Relaxed surfaces of NaK7Nb8O16F16 (P1)

Miller indices refer to the conventional cell with roughly a = 8.2 Å, b = 11.6 Å, c = 7.9 Å, alpha = 90.0°, beta = 104.0°, gamma = 90.0°. A slab's termination, or an adsorbate's site, needn't be the most stable one. Unless it was free, the lattice is the bulk crystal's, which may come from another functional.

A (100) slab (32 F, 14 K, 2 Na, 16 Nb and 32 O atoms), relaxed in r2SCAN with the first 40 atoms held:
96
Lattice="7.918 0 0 0.005 11.7215 0 0 0 29.5034" pbc="T T F"
O 2.952 4.422 11.917
Nb 0.768 4.458 12.018
Nb 4.761 4.455 12.001
Nb 0.797 10.3 12.136
Nb 4.755 10.317 12.17
O 6.905 10.299 12.195
O 6.91 4.492 12.368
O 2.948 10.303 12.385
F 1.107 5.877 13.396
F 4.804 5.86 13.437
K 6.894 7.415 13.417
F 0.923 11.704 13.572
F 5.001 11.71 13.599
K 2.938 1.557 13.695
K 6.907 1.721 13.662
F 1.091 3.308 13.652
F 4.832 3.294 13.653
K 2.928 7.628 13.662
F 5.019 9.143 13.801
F 0.888 9.17 13.821
Na 0.946 10.479 15.682
F 2.973 6.358 15.941
F 6.908 6.416 15.881
F 2.711 0.256 16.023
F 7.145 0.3 16
K 0.957 4.64 15.974
K 4.918 4.652 15.963
F 2.98 2.89 16.11
F 6.89 2.919 16.117
K 4.913 10.446 16.084
F 2.709 8.967 16.247
F 7.17 9.022 16.341
O 4.926 1.355 17.298
O 4.932 7.697 17.35
Nb 2.752 1.55 17.587
Nb 6.715 1.512 17.554
O 0.959 1.717 17.574
O 0.962 7.29 17.573
Nb 2.752 7.484 17.603
Nb 6.725 7.518 17.57
F 0.972 6.324 8.023
F 4.947 6.313 8.045
F 1.19 0.207 8.112
F 4.703 0.193 8.123
F 0.937 2.892 8.248
F 4.952 2.89 8.244
K 6.861 10.387 8.337
Na 2.931 10.491 8.341
F 1.231 8.992 8.44
F 4.656 8.984 8.411
K 2.901 4.571 8.538
K 6.872 4.605 8.51
O 6.901 1.3 9.403
O 6.911 7.652 9.439
Nb 0.78 1.457 9.625
Nb 4.741 1.495 9.655
O 2.939 1.645 9.65
O 2.94 7.245 9.679
Nb 4.735 7.433 9.682
Nb 0.791 7.461 9.651
O 0.765 5.769 10.619
O 5.112 5.788 10.665
O 1.022 11.624 10.776
O 4.866 11.652 10.807
O 0.77 2.842 10.958
O 5.111 2.864 10.959
O 4.891 8.689 11.126
O 1.002 8.647 11.151
O 6.684 5.823 18.51
O 3.152 5.862 18.58
O 2.856 0.009 18.739
O 6.966 11.712 18.711
O 3.124 2.907 18.882
O 6.697 2.884 18.883
O 2.918 8.754 19.019
O 6.904 8.713 19.054
O 0.959 4.473 19.761
Nb 2.76 4.529 19.916
Nb 6.697 4.532 19.935
Nb 2.76 10.371 20.099
O 4.908 10.39 20.079
Nb 6.717 10.365 20.079
O 4.917 4.556 20.27
O 0.951 10.334 20.288
K 0.909 1.631 20.841
K 4.871 7.475 20.936
F 7.057 6.009 21.214
K 4.886 1.805 21.318
F 2.774 5.978 21.282
F 2.968 0.105 21.436
F 6.849 0.105 21.424
F 2.794 3.342 21.514
F 7.05 3.363 21.511
K 0.934 7.719 21.736
F 3.056 9.19 21.68
F 6.774 9.197 21.695
